Relaxed structures from a DFT study of an adlayer of CN on Si-terminated HfSi(210) (axes b < c < a)

They can include metastable forms and reference structures, such as a clean host or a free molecule. Learned potentials proposed many of the starting structures, and made any amorphous part.

A slab (CHf24NSi24), relaxed in rev-vdW-DF2 with the first 20 atoms held:
50
Lattice="11.48 0 0 -4.7718 9.3161 0 0 0 22.5" pbc="T T F"
Si 0.788 1.233 6
Si 4.815 4.577 6
Si -1.598 5.891 6
Si 2.429 9.235 6
Hf 9.566 1.217 6.156
Hf 3.223 2.393 6.156
Hf 7.18 5.875 6.156
Hf 0.837 7.051 6.156
Hf 6.514 2.595 6.669
Hf 0.172 3.771 6.669
Hf 4.129 7.253 6.669
Hf -2.214 8.428 6.669
Si 4.923 0.411 6.825
Si 8.95 3.754 6.825
Si 2.537 5.069 6.825
Si 6.564 8.412 6.825
Si 2.329 3.303 8.543
Si 7.395 4.618 8.543
Si -0.057 7.961 8.543
Si 5.009 9.276 8.543
Hf 4.685 4.622 8.738
Hf 0.736 1.111 8.757
Hf -1.648 5.769 8.754
Hf 2.303 9.262 8.752
Hf 4.024 1.333 9.218
Hf 1.644 6.005 9.212
Hf 6.791 7.141 9.243
Si 6.463 2.513 9.337
Hf 9.188 2.488 9.258
Si -2.318 8.42 9.344
Si 0.079 3.767 9.359
Si 4.079 7.177 9.416
Si 5 3.275 11.182
Hf 7.398 4.534 11.187
Hf -0.147 8.025 11.158
Hf 5.001 9.198 11.196
Hf 2.258 3.373 11.303
Si -2.529 6.75 11.347
Si -0.141 2.086 11.38
Si 2.59 7.985 11.366
Hf 1.604 0.096 11.623
Hf 6.746 1.234 11.62
Hf -0.822 4.74 11.631
Hf 4.351 5.849 11.816
Si 1.481 5.945 11.934
Si 4.021 1.202 12.039
Si 9.034 2.533 12.067
Si 6.668 7.208 12.054
C 3.196 4.229 13.188
N 3.946 4.946 13.808

A slab (CHf24NSi24), relaxed in rev-vdW-DF2 with the first 20 atoms held:
50
Lattice="11.48 0 0 -4.7718 9.3161 0 0 0 22.5" pbc="T T F"
Si 0.788 1.233 6
Si 4.815 4.577 6
Si -1.598 5.891 6
Si 2.429 9.235 6
Hf 9.566 1.217 6.156
Hf 3.223 2.393 6.156
Hf 7.18 5.875 6.156
Hf 0.837 7.051 6.156
Hf 6.514 2.595 6.669
Hf 0.172 3.771 6.669
Hf 4.129 7.253 6.669
Hf -2.214 8.428 6.669
Si 4.923 0.411 6.825
Si 8.95 3.754 6.825
Si 2.537 5.069 6.825
Si 6.564 8.412 6.825
Si 2.329 3.303 8.543
Si 7.395 4.618 8.543
Si -0.057 7.961 8.543
Si 5.009 9.276 8.543
Hf 4.694 4.605 8.746
Hf -1.638 5.765 8.736
Hf 0.732 1.116 8.771
Hf 2.298 9.263 8.763
Hf 4.032 1.345 9.242
Hf 9.177 2.484 9.243
Hf 1.642 5.999 9.227
Hf 6.792 7.151 9.221
Si 4.07 7.18 9.342
Si -2.301 8.425 9.344
Si 6.452 2.516 9.356
Si 0.078 3.777 9.414
Hf 2.256 3.293 11.184
Hf 7.374 4.511 11.178
Si -2.595 6.734 11.178
Hf 4.995 9.177 11.184
Hf -0.158 7.969 11.288
Si -0.148 2.078 11.381
Si 4.958 3.305 11.352
Si 2.588 7.965 11.388
Hf 1.596 0.086 11.628
Hf 6.741 1.229 11.624
Hf 4.405 5.895 11.6
Hf -0.811 4.779 11.855
Si 1.748 5.792 11.938
Si 3.992 1.194 12.071
Si 9.037 2.517 12.054
Si 6.684 7.197 12.054
C -0.628 6.833 13.201
N -0.953 5.844 13.807

A slab (CHf24NSi24), relaxed in rev-vdW-DF2 with the first 20 atoms held:
50
Lattice="11.48 0 0 -4.7718 9.3161 0 0 0 22.5" pbc="T T F"
Si 0.788 1.233 6
Si 4.815 4.577 6
Si -1.598 5.891 6
Si 2.429 9.235 6
Hf 9.566 1.217 6.156
Hf 3.223 2.393 6.156
Hf 7.18 5.875 6.156
Hf 0.837 7.051 6.156
Hf 6.514 2.595 6.669
Hf 0.172 3.771 6.669
Hf 4.129 7.253 6.669
Hf -2.214 8.428 6.669
Si 4.923 0.411 6.825
Si 8.95 3.754 6.825
Si 2.537 5.069 6.825
Si 6.564 8.412 6.825
Si 2.329 3.303 8.543
Si 7.395 4.618 8.543
Si -0.057 7.961 8.543
Si 5.009 9.276 8.543
Hf -1.638 5.759 8.742
Hf 2.308 9.287 8.735
Hf 0.735 1.104 8.763
Hf 4.683 4.622 8.766
Hf 4.03 1.345 9.243
Hf 9.182 2.491 9.246
Hf 1.641 5.99 9.214
Hf 6.801 7.133 9.24
Si 0.081 3.749 9.347
Si -2.306 8.421 9.336
Si 6.454 2.534 9.361
Si 4.078 7.182 9.399
Hf 2.231 3.347 11.179
Hf 7.39 4.538 11.191
Hf -0.152 8.016 11.171
Si 2.501 7.981 11.196
Si -2.477 6.729 11.287
Hf 4.972 9.153 11.306
Si -0.147 2.066 11.375
Si 4.951 3.334 11.35
Hf 1.608 0.08 11.632
Hf 6.745 1.243 11.628
Hf -0.786 4.733 11.62
Hf 4.354 5.937 11.809
Si 1.574 5.883 12.024
Si 6.806 7.16 12.01
Si 3.996 1.212 12.068
Si 9.037 2.554 12.054
C 4.52 7.979 13.183
N 4.259 6.963 13.781

A slab (CHf24NSi24), relaxed in rev-vdW-DF2 with the first 20 atoms held:
50
Lattice="11.48 0 0 -4.7718 9.3161 0 0 0 22.5" pbc="T T F"
Si 0.788 1.233 6
Si 4.815 4.577 6
Si -1.598 5.891 6
Si 2.429 9.235 6
Hf 9.566 1.217 6.156
Hf 3.223 2.393 6.156
Hf 7.18 5.875 6.156
Hf 0.837 7.051 6.156
Hf 6.514 2.595 6.669
Hf 0.172 3.771 6.669
Hf 4.129 7.253 6.669
Hf -2.214 8.428 6.669
Si 4.923 0.411 6.825
Si 8.95 3.754 6.825
Si 2.537 5.069 6.825
Si 6.564 8.412 6.825
Si 2.329 3.303 8.543
Si 7.395 4.618 8.543
Si -0.057 7.961 8.543
Si 5.009 9.276 8.543
Hf 0.74 1.113 8.758
Hf 4.691 4.599 8.765
Hf -1.654 5.775 8.753
Hf 2.312 9.303 8.767
Hf 4.035 1.347 9.247
Hf 9.168 2.485 9.246
Hf 1.619 5.96 9.184
Hf 6.793 7.139 9.249
Si 0.063 3.749 9.342
Si 4.07 7.155 9.336
Si -2.316 8.422 9.342
Si 6.461 2.53 9.425
Si 2.406 7.867 11.038
Hf 2.253 3.36 11.182
Hf 7.37 4.57 11.196
Hf -0.193 7.997 11.179
Hf 4.955 9.22 11.224
Si -0.134 2.102 11.338
Si -2.527 6.747 11.346
Si 4.97 3.344 11.399
Hf 1.607 0.107 11.63
Hf -0.804 4.767 11.607
Hf 4.33 6.032 11.742
Hf 6.844 1.145 11.79
Si 9.072 2.652 12.007
Si 4.015 1.214 12.072
Si 1.555 5.849 12.055
Si 6.726 7.222 12.068
C 3.773 7.868 12.759
N 3.307 9.048 12.894

A slab (CHf24NSi24), relaxed in rev-vdW-DF2 with the first 20 atoms held:
50
Lattice="11.48 0 0 -4.7718 9.3161 0 0 0 22.5" pbc="T T F"
Si 0.788 1.233 6
Si 4.815 4.577 6
Si -1.598 5.891 6
Si 2.429 9.235 6
Hf 9.566 1.217 6.156
Hf 3.223 2.393 6.156
Hf 7.18 5.875 6.156
Hf 0.837 7.051 6.156
Hf 6.514 2.595 6.669
Hf 0.172 3.771 6.669
Hf 4.129 7.253 6.669
Hf -2.214 8.428 6.669
Si 4.923 0.411 6.825
Si 8.95 3.754 6.825
Si 2.537 5.069 6.825
Si 6.564 8.412 6.825
Si 2.329 3.303 8.543
Si 7.395 4.618 8.543
Si -0.057 7.961 8.543
Si 5.009 9.276 8.543
Hf 2.305 9.287 8.735
Hf 0.731 1.112 8.769
Hf 4.686 4.612 8.755
Hf -1.649 5.775 8.752
Hf 4.022 1.336 9.24
Hf 9.174 2.487 9.248
Hf 1.647 5.994 9.223
Hf 6.798 7.142 9.239
Si 0.073 3.768 9.343
Si 4.072 7.191 9.344
Si 6.457 2.526 9.392
Si -2.316 8.425 9.351
Hf 2.237 3.346 11.181
Hf 7.335 4.577 11.175
Si 2.532 7.943 11.212
Hf -0.155 8.011 11.177
Si -2.537 6.754 11.349
Hf 4.963 9.177 11.32
Si -0.156 2.099 11.389
Si 4.945 3.323 11.365
Hf 1.589 0.098 11.629
Hf -0.771 4.787 11.614
Hf 4.362 5.905 11.611
Hf 6.772 1.23 11.755
Si 9.045 2.727 11.962
Si 1.625 5.864 12.046
Si 3.987 1.202 12.064
Si 6.667 7.198 12.056
C 8.267 0.427 13.248
N 4.482 9.255 13.715

A slab (C2Hf24N2Si24), relaxed in rev-vdW-DF2 with the first 20 atoms held:
52
Lattice="11.48 0 0 -4.7718 9.3161 0 0 0 22.5" pbc="T T F"
Si 0.788 1.233 6
Si 4.815 4.577 6
Si -1.598 5.891 6
Si 2.429 9.235 6
Hf 9.566 1.217 6.156
Hf 3.223 2.393 6.156
Hf 7.18 5.875 6.156
Hf 0.837 7.051 6.156
Hf 6.514 2.595 6.669
Hf 0.172 3.771 6.669
Hf 4.129 7.253 6.669
Hf -2.214 8.428 6.669
Si 4.923 0.411 6.825
Si 8.95 3.754 6.825
Si 2.537 5.069 6.825
Si 6.564 8.412 6.825
Si 2.329 3.303 8.543
Si 7.395 4.618 8.543
Si -0.057 7.961 8.543
Si 5.009 9.276 8.543
Hf 0.741 1.109 8.74
Hf 4.691 4.605 8.743
Hf 2.3 9.278 8.737
Hf -1.656 5.78 8.752
Hf 4.032 1.349 9.209
Hf 9.174 2.488 9.22
Hf 1.646 6 9.224
Hf 6.813 7.142 9.225
Si 0.063 3.784 9.325
Si 4.083 7.168 9.342
Si 6.466 2.512 9.408
Si -2.307 8.445 9.421
Si -0.151 2.159 11.177
Hf 2.259 3.386 11.161
Hf 7.41 4.525 11.17
Si 2.623 7.936 11.196
Hf -0.112 8.042 11.304
Hf 5.046 9.187 11.305
Si 4.992 3.325 11.35
Si -2.507 6.764 11.38
Hf -0.787 4.762 11.619
Hf 4.336 5.878 11.625
Hf 1.514 0.104 11.833
Hf 6.752 1.197 11.818
Si 3.868 1.3 11.928
Si 6.658 7.048 11.941
Si 9.08 2.57 12.033
Si 1.621 5.864 12.041
C 11.02 0.154 13.208
C 0.801 8.915 13.189
N 6.325 0.321 13.801
N 0.565 0.351 13.819

A slab (C2Hf24N2Si24), relaxed in rev-vdW-DF2 with the first 20 atoms held:
52
Lattice="11.48 0 0 -4.7718 9.3161 0 0 0 22.5" pbc="T T F"
Si 0.788 1.233 6
Si 4.815 4.577 6
Si -1.598 5.891 6
Si 2.429 9.235 6
Hf 9.566 1.217 6.156
Hf 3.223 2.393 6.156
Hf 7.18 5.875 6.156
Hf 0.837 7.051 6.156
Hf 6.514 2.595 6.669
Hf 0.172 3.771 6.669
Hf 4.129 7.253 6.669
Hf -2.214 8.428 6.669
Si 4.923 0.411 6.825
Si 8.95 3.754 6.825
Si 2.537 5.069 6.825
Si 6.564 8.412 6.825
Si 2.329 3.303 8.543
Si 7.395 4.618 8.543
Si -0.057 7.961 8.543
Si 5.009 9.276 8.543
Hf 0.739 1.12 8.745
Hf -1.647 5.778 8.745
Hf 4.691 4.597 8.758
Hf 2.305 9.255 8.758
Hf 4.03 1.351 9.222
Hf 9.179 2.491 9.215
Hf 1.645 6.009 9.222
Hf 6.793 7.15 9.215
Si 6.457 2.512 9.34
Si 4.071 7.171 9.34
Si 0.085 3.792 9.399
Si -2.301 8.45 9.398
Si -0.207 2.083 11.195
Hf 7.382 4.504 11.175
Si -2.593 6.741 11.195
Hf 4.996 9.162 11.175
Hf 2.237 3.285 11.289
Hf -0.149 7.943 11.289
Si 4.981 3.304 11.388
Si 2.595 7.962 11.389
Hf 6.79 1.233 11.598
Hf 4.404 5.891 11.598
Hf 1.574 0.113 11.852
Si 4.131 1.147 11.933
Hf -0.812 4.77 11.852
Si 1.745 5.805 11.934
Si 9.066 2.515 12.052
Si 6.681 7.174 12.052
C 1.787 2.148 13.212
C -0.6 6.807 13.212
N 1.461 1.159 13.815
N -0.926 5.818 13.816

A slab (C2Hf24N2Si24), relaxed in rev-vdW-DF2 with the first 20 atoms held:
52
Lattice="11.48 0 0 -4.7718 9.3161 0 0 0 22.5" pbc="T T F"
Si 0.788 1.233 6
Si 4.815 4.577 6
Si -1.598 5.891 6
Si 2.429 9.235 6
Hf 9.566 1.217 6.156
Hf 3.223 2.393 6.156
Hf 7.18 5.875 6.156
Hf 0.837 7.051 6.156
Hf 6.514 2.595 6.669
Hf 0.172 3.771 6.669
Hf 4.129 7.253 6.669
Hf -2.214 8.428 6.669
Si 4.923 0.411 6.825
Si 8.95 3.754 6.825
Si 2.537 5.069 6.825
Si 6.564 8.412 6.825
Si 2.329 3.303 8.543
Si 7.395 4.618 8.543
Si -0.057 7.961 8.543
Si 5.009 9.276 8.543
Hf 4.689 4.608 8.745
Hf -1.649 5.781 8.744
Hf 2.31 9.267 8.722
Hf 0.729 1.114 8.763
Hf 4.025 1.332 9.222
Hf 9.19 2.485 9.238
Hf 1.646 6.001 9.193
Hf 6.799 7.138 9.238
Si 0.074 3.774 9.345
Si -2.327 8.427 9.344
Si 6.48 2.503 9.397
Si 4.094 7.171 9.398
Si 5.001 3.28 11.21
Hf 7.372 4.573 11.185
Si 2.547 7.938 11.169
Hf -0.165 8.041 11.151
Hf 2.254 3.394 11.303
Si -2.537 6.766 11.338
Hf 4.967 9.197 11.295
Si -0.139 2.111 11.411
Hf 1.594 0.105 11.625
Hf -0.802 4.782 11.601
Hf 6.763 1.198 11.847
Hf 4.346 5.865 11.822
Si 9.069 2.673 11.939
Si 1.486 5.974 11.937
Si 3.998 1.216 12.044
Si 6.673 7.205 12.061
C 8.52 0.143 13.198
C 3.187 4.24 13.198
N 7.522 0.446 13.801
N 3.943 4.955 13.81

A slab (C2Hf24N2Si24), relaxed in rev-vdW-DF2 with the first 20 atoms held:
52
Lattice="11.48 0 0 -4.7718 9.3161 0 0 0 22.5" pbc="T T F"
Si 0.788 1.233 6
Si 4.815 4.577 6
Si -1.598 5.891 6
Si 2.429 9.235 6
Hf 9.566 1.217 6.156
Hf 3.223 2.393 6.156
Hf 7.18 5.875 6.156
Hf 0.837 7.051 6.156
Hf 6.514 2.595 6.669
Hf 0.172 3.771 6.669
Hf 4.129 7.253 6.669
Hf -2.214 8.428 6.669
Si 4.923 0.411 6.825
Si 8.95 3.754 6.825
Si 2.537 5.069 6.825
Si 6.564 8.412 6.825
Si 2.329 3.303 8.543
Si 7.395 4.618 8.543
Si -0.057 7.961 8.543
Si 5.009 9.276 8.543
Hf 4.697 4.619 8.725
Hf -1.646 5.767 8.743
Hf 0.732 1.129 8.761
Hf 2.303 9.26 8.769
Hf 4.031 1.341 9.213
Hf 9.187 2.482 9.242
Hf 1.64 6 9.22
Hf 6.787 7.147 9.213
Si 6.461 2.519 9.344
Si -2.306 8.432 9.327
Si 0.07 3.786 9.417
Si 4.081 7.177 9.409
Hf 2.251 3.313 11.171
Si 4.93 3.261 11.175
Si -2.586 6.763 11.193
Hf 4.975 9.224 11.183
Hf 7.356 4.52 11.278
Hf -0.151 7.991 11.281
Si -0.148 2.1 11.37
Si 2.597 7.972 11.404
Hf 1.626 0.135 11.601
Hf 6.752 1.24 11.624
Hf 4.426 5.865 11.833
Hf -0.814 4.794 11.86
Si 1.736 5.809 11.928
Si 6.719 7.353 11.932
Si 4.014 1.226 12.064
Si 9.046 2.527 12.066
C 6.177 4.816 13.194
C -0.603 6.853 13.197
N 5.184 5.133 13.796
N -0.93 5.865 13.802

A slab (C4Hf24N4Si24), relaxed in rev-vdW-DF2 with the first 20 atoms held:
56
Lattice="11.48 0 0 -4.7718 9.3161 0 0 0 22.5" pbc="T T F"
Si 0.788 1.233 6
Si 4.815 4.577 6
Si -1.598 5.891 6
Si 2.429 9.235 6
Hf 9.566 1.217 6.156
Hf 3.223 2.393 6.156
Hf 7.18 5.875 6.156
Hf 0.837 7.051 6.156
Hf 6.514 2.595 6.669
Hf 0.172 3.771 6.669
Hf 4.129 7.253 6.669
Hf -2.214 8.428 6.669
Si 4.923 0.411 6.825
Si 8.95 3.754 6.825
Si 2.537 5.069 6.825
Si 6.564 8.412 6.825
Si 2.329 3.303 8.543
Si 7.395 4.618 8.543
Si -0.057 7.961 8.543
Si 5.009 9.276 8.543
Hf 0.735 1.13 8.745
Hf 4.7 4.601 8.742
Hf -1.651 5.788 8.745
Hf 2.314 9.259 8.742
Hf 4.031 1.348 9.197
Hf 9.189 2.483 9.198
Hf 1.646 6.006 9.197
Hf 6.803 7.141 9.198
Si 6.483 2.51 9.384
Si 0.079 3.801 9.385
Si 4.097 7.168 9.384
Si -2.307 8.459 9.385
Si -0.191 2.116 11.207
Si 4.958 3.263 11.207
Si -2.576 6.774 11.207
Si 2.572 7.921 11.207
Hf 2.238 3.312 11.269
Hf 7.346 4.543 11.274
Hf -0.148 7.97 11.269
Hf 4.96 9.201 11.274
Hf 1.607 0.167 11.833
Hf 6.812 1.212 11.821
Hf -0.779 4.824 11.832
Hf 4.426 5.87 11.821
Si 4.143 1.177 11.923
Si 9.109 2.681 11.918
Si 1.757 5.835 11.923
Si 6.723 7.339 11.918
C 8.569 0.213 13.202
C 1.832 2.186 13.205
C 6.184 4.871 13.202
C -0.552 6.844 13.204
N 7.579 0.533 13.804
N 1.525 1.193 13.81
N 5.193 5.191 13.804
N -0.861 5.852 13.81

A slab (C4Hf24N4Si24), relaxed in rev-vdW-DF2 with the first 20 atoms held:
56
Lattice="11.48 0 0 -4.7718 9.3161 0 0 0 22.5" pbc="T T F"
Si 0.788 1.233 6
Si 4.815 4.577 6
Si -1.598 5.891 6
Si 2.429 9.235 6
Hf 9.566 1.217 6.156
Hf 3.223 2.393 6.156
Hf 7.18 5.875 6.156
Hf 0.837 7.051 6.156
Hf 6.514 2.595 6.669
Hf 0.172 3.771 6.669
Hf 4.129 7.253 6.669
Hf -2.214 8.428 6.669
Si 4.923 0.411 6.825
Si 8.95 3.754 6.825
Si 2.537 5.069 6.825
Si 6.564 8.412 6.825
Si 2.329 3.303 8.543
Si 7.395 4.618 8.543
Si -0.057 7.961 8.543
Si 5.009 9.276 8.543
Hf 0.764 1.094 8.727
Hf 4.686 4.649 8.727
Hf -1.622 5.753 8.727
Hf 2.301 9.308 8.728
Hf 4.032 1.352 9.198
Hf 9.188 2.483 9.2
Hf 1.646 6.009 9.197
Hf 6.803 7.141 9.199
Si 6.465 2.534 9.38
Si 0.086 3.777 9.377
Si 4.08 7.191 9.378
Si -2.299 8.435 9.378
Si -0.113 2.011 11.142
Si 4.915 3.396 11.144
Si -2.499 6.669 11.143
Si 2.529 8.053 11.146
Hf 2.22 3.393 11.305
Hf 7.402 4.49 11.313
Hf -0.165 8.05 11.305
Hf 5.016 9.148 11.313
Hf 1.641 0.055 11.81
Hf 6.74 1.307 11.803
Hf -0.745 4.713 11.81
Hf 4.355 5.965 11.803
Si 4.024 1.386 11.97
Si 9.208 2.467 11.964
Si 1.637 6.045 11.97
Si 6.823 7.123 11.964
C 6.939 3.325 13.195
C 1.011 3.692 13.192
C 4.555 7.982 13.195
C -1.375 8.352 13.194
N 6.661 2.314 13.785
N 0.027 4.057 13.781
N 4.277 6.97 13.782
N -2.361 8.715 13.782

A slab (C4Hf24N4Si24), relaxed in rev-vdW-DF2 with the first 20 atoms held:
56
Lattice="11.48 0 0 -4.7718 9.3161 0 0 0 22.5" pbc="T T F"
Si 0.788 1.233 6
Si 4.815 4.577 6
Si -1.598 5.891 6
Si 2.429 9.235 6
Hf 9.566 1.217 6.156
Hf 3.223 2.393 6.156
Hf 7.18 5.875 6.156
Hf 0.837 7.051 6.156
Hf 6.514 2.595 6.669
Hf 0.172 3.771 6.669
Hf 4.129 7.253 6.669
Hf -2.214 8.428 6.669
Si 4.923 0.411 6.825
Si 8.95 3.754 6.825
Si 2.537 5.069 6.825
Si 6.564 8.412 6.825
Si 2.329 3.303 8.543
Si 7.395 4.618 8.543
Si -0.057 7.961 8.543
Si 5.009 9.276 8.543
Hf 0.728 1.128 8.73
Hf 4.692 4.601 8.724
Hf -1.658 5.786 8.73
Hf 2.306 9.259 8.724
Hf 4.041 1.356 9.191
Hf 9.2 2.489 9.196
Hf 1.655 6.014 9.191
Hf 6.814 7.147 9.196
Si 6.485 2.493 9.393
Si 0.064 3.815 9.391
Si 4.099 7.151 9.393
Si -2.321 8.473 9.391
Si -0.136 2.169 11.199
Si 5.029 3.281 11.193
Si -2.522 6.827 11.199
Si 2.644 7.94 11.193
Hf 2.266 3.415 11.28
Hf 7.445 4.513 11.286
Hf -0.119 8.074 11.28
Hf 5.059 9.171 11.286
Hf 1.516 0.099 11.827
Hf 6.706 1.18 11.822
Hf -0.87 4.757 11.827
Hf 4.32 5.838 11.822
Si 3.888 1.296 11.916
Si 9.06 2.41 11.914
Si 1.502 5.955 11.916
Si 6.674 7.069 11.914
C 11.021 0.12 13.206
C 3.185 4.222 13.197
C 8.636 4.779 13.206
C 0.799 8.88 13.197
N 0.564 0.34 13.808
N 6.353 0.257 13.799
N 3.967 4.916 13.8
N -1.821 4.998 13.808

A slab (C4Hf24N4Si24), relaxed in rev-vdW-DF2 with the first 20 atoms held:
56
Lattice="11.48 0 0 -4.7718 9.3161 0 0 0 22.5" pbc="T T F"
Si 0.788 1.233 6
Si 4.815 4.577 6
Si -1.598 5.891 6
Si 2.429 9.235 6
Hf 9.566 1.217 6.156
Hf 3.223 2.393 6.156
Hf 7.18 5.875 6.156
Hf 0.837 7.051 6.156
Hf 6.514 2.595 6.669
Hf 0.172 3.771 6.669
Hf 4.129 7.253 6.669
Hf -2.214 8.428 6.669
Si 4.923 0.411 6.825
Si 8.95 3.754 6.825
Si 2.537 5.069 6.825
Si 6.564 8.412 6.825
Si 2.329 3.303 8.543
Si 7.395 4.618 8.543
Si -0.057 7.961 8.543
Si 5.009 9.276 8.543
Hf 0.753 1.105 8.717
Hf 4.697 4.624 8.748
Hf -1.633 5.763 8.717
Hf 2.311 9.282 8.748
Hf 4.029 1.349 9.187
Hf 9.189 2.489 9.209
Hf 1.643 6.007 9.187
Hf 6.803 7.147 9.209
Si 6.471 2.515 9.387
Si 0.087 3.792 9.377
Si 4.086 7.173 9.387
Si -2.299 8.45 9.377
Si -0.149 2.06 11.111
Si -2.535 6.718 11.111
Si 4.917 3.325 11.199
Si 2.531 7.983 11.199
Hf 2.234 3.317 11.285
Hf 7.388 4.482 11.303
Hf -0.152 7.976 11.285
Hf 5.002 9.14 11.303
Hf 1.598 0.098 11.838
Hf 6.785 1.268 11.8
Hf -0.788 4.755 11.838
Hf 4.399 5.926 11.8
Si 4.096 1.199 11.903
Si 1.71 5.857 11.903
Si 9.224 2.491 12.008
Si 6.838 7.149 12.008
C 1.746 2.162 13.187
C 6.959 3.299 13.183
C -0.64 6.82 13.187
C 4.573 7.957 13.183
N 1.423 1.17 13.785
N 6.702 2.28 13.772
N -0.963 5.828 13.785
N 4.317 6.938 13.772

A slab (C6Hf24N6Si24), relaxed in rev-vdW-DF2 with the first 20 atoms held:
60
Lattice="11.48 0 0 -4.7718 9.3161 0 0 0 22.5" pbc="T T F"
Si 0.788 1.233 6
Si 4.815 4.577 6
Si -1.598 5.891 6
Si 2.429 9.235 6
Hf 9.566 1.217 6.156
Hf 3.223 2.393 6.156
Hf 7.18 5.875 6.156
Hf 0.837 7.051 6.156
Hf 6.514 2.595 6.669
Hf 0.172 3.771 6.669
Hf 4.129 7.253 6.669
Hf -2.214 8.428 6.669
Si 4.923 0.411 6.825
Si 8.95 3.754 6.825
Si 2.537 5.069 6.825
Si 6.564 8.412 6.825
Si 2.329 3.303 8.543
Si 7.395 4.618 8.543
Si -0.057 7.961 8.543
Si 5.009 9.276 8.543
Hf 0.746 1.107 8.72
Hf 4.687 4.608 8.738
Hf -1.636 5.771 8.73
Hf 2.306 9.297 8.708
Hf 4.035 1.325 9.204
Hf 9.197 2.492 9.177
Hf 1.65 6 9.153
Hf 6.773 7.148 9.164
Si 6.485 2.481 9.404
Si 0.076 3.823 9.424
Si 4.091 7.14 9.375
Si -2.346 8.466 9.371
Si -2.681 6.674 10.975
Si 2.467 7.963 10.954
Si -0.117 2.091 11.076
Si 4.967 3.271 11.095
Hf -0.201 7.986 11.243
Hf 7.366 4.461 11.291
Hf 5.006 9.206 11.422
Hf 2.252 3.382 11.508
Hf 1.666 0.012 11.89
Si 9.228 2.572 11.911
Si 1.602 6.034 11.862
Hf 4.292 6.019 11.921
Hf 6.84 1.202 11.964
Si 4.067 1.264 12.048
Hf -0.804 4.879 11.993
Si 6.726 7.049 11.96
C -1.873 7.819 12.95
C 3.74 7.892 13.041
N -1.201 6.79 13.075
N 3.267 9.018 13.138
C 11.098 0.268 13.243
C 6.938 3.369 13.241
C 3.502 4.154 13.238
C 0.876 3.577 13.295
N 0.593 0.465 13.901
N 6.701 2.396 13.891
N -0.056 3.976 13.924
N 4.21 4.829 13.919

A slab (C6Hf24N6Si24), relaxed in rev-vdW-DF2 with the first 20 atoms held:
60
Lattice="11.48 0 0 -4.7718 9.3161 0 0 0 22.5" pbc="T T F"
Si 0.788 1.233 6
Si 4.815 4.577 6
Si -1.598 5.891 6
Si 2.429 9.235 6
Hf 9.566 1.217 6.156
Hf 3.223 2.393 6.156
Hf 7.18 5.875 6.156
Hf 0.837 7.051 6.156
Hf 6.514 2.595 6.669
Hf 0.172 3.771 6.669
Hf 4.129 7.253 6.669
Hf -2.214 8.428 6.669
Si 4.923 0.411 6.825
Si 8.95 3.754 6.825
Si 2.537 5.069 6.825
Si 6.564 8.412 6.825
Si 2.329 3.303 8.543
Si 7.395 4.618 8.543
Si -0.057 7.961 8.543
Si 5.009 9.276 8.543
Hf 0.768 1.095 8.715
Hf 4.698 4.634 8.722
Hf -1.651 5.775 8.724
Hf 2.298 9.296 8.692
Hf 4.03 1.319 9.21
Hf 9.2 2.49 9.153
Hf 1.649 5.992 9.179
Hf 6.799 7.133 9.226
Si 0.069 3.799 9.36
Si 4.097 7.152 9.376
Si -2.333 8.439 9.411
Si 6.505 2.478 9.455
Si 2.466 7.975 10.944
Si -0.165 2.061 11.042
Si 5.013 3.405 11.077
Si -2.53 6.673 11.236
Hf -0.217 8.067 11.233
Hf 7.405 4.475 11.291
Hf 2.233 3.463 11.458
Hf 4.943 9.179 11.481
Hf -0.778 4.705 11.789
Si 3.929 1.472 11.919
Si 9.152 2.486 11.872
Hf 4.263 6.048 11.94
Hf 1.662 0.04 11.951
Si 1.518 6.127 11.967
Si 6.745 7.059 11.979
Hf 6.628 1.06 12.402
N -1.229 9.108 12.978
C 4.815 0.176 13.081
C 0.852 3.635 13.226
C 3.47 4.179 13.215
C 3.708 7.863 13.162
C 11.076 0.29 13.256
C 6.972 3.486 13.309
N 3.265 8.976 13.383
N -0.108 4.034 13.816
N 0.581 0.516 13.895
N 4.179 4.82 13.928
N 6.718 2.576 14.036

A slab (C6Hf24N6Si24), relaxed in rev-vdW-DF2 with the first 20 atoms held:
60
Lattice="11.48 0 0 -4.7718 9.3161 0 0 0 22.5" pbc="T T F"
Si 0.788 1.233 6
Si 4.815 4.577 6
Si -1.598 5.891 6
Si 2.429 9.235 6
Hf 9.566 1.217 6.156
Hf 3.223 2.393 6.156
Hf 7.18 5.875 6.156
Hf 0.837 7.051 6.156
Hf 6.514 2.595 6.669
Hf 0.172 3.771 6.669
Hf 4.129 7.253 6.669
Hf -2.214 8.428 6.669
Si 4.923 0.411 6.825
Si 8.95 3.754 6.825
Si 2.537 5.069 6.825
Si 6.564 8.412 6.825
Si 2.329 3.303 8.543
Si 7.395 4.618 8.543
Si -0.057 7.961 8.543
Si 5.009 9.276 8.543
Hf 0.748 1.115 8.713
Hf 4.676 4.621 8.741
Hf -1.639 5.768 8.716
Hf 2.3 9.299 8.737
Hf 1.663 6.003 9.11
Hf 4.029 1.331 9.229
Hf 9.169 2.504 9.194
Hf 6.766 7.159 9.173
Si 6.452 2.496 9.38
Si 4.073 7.159 9.379
Si -2.348 8.472 9.369
Si 0.08 3.854 9.51
Si -2.675 6.692 10.969
Si 2.41 7.925 10.978
Si 0 2.067 11.102
Si 4.955 3.292 11.124
Hf 7.365 4.448 11.245
Hf -0.271 7.938 11.28
Hf 5.039 9.203 11.386
Hf 2.273 3.39 11.549
Si 9.285 2.478 11.841
Si 1.455 5.961 11.785
Hf 6.855 1.281 11.886
Hf 4.267 6.048 11.906
Hf -3.108 9.308 11.908
Si 6.726 7.05 11.973
Si 4.094 1.267 12.107
Hf -1.064 4.887 12.545
N 7.654 2.951 12.966
C 3.694 7.947 12.953
C 8.657 3.821 13.109
C -1.897 7.872 13.122
N 3.238 9.087 13.067
C 11.081 0.277 13.237
C 3.494 4.227 13.272
C 0.955 3.527 13.384
N -1.22 6.898 13.419
N 0.556 0.474 13.926
N 4.187 4.928 13.942
N 0.101 3.881 14.135
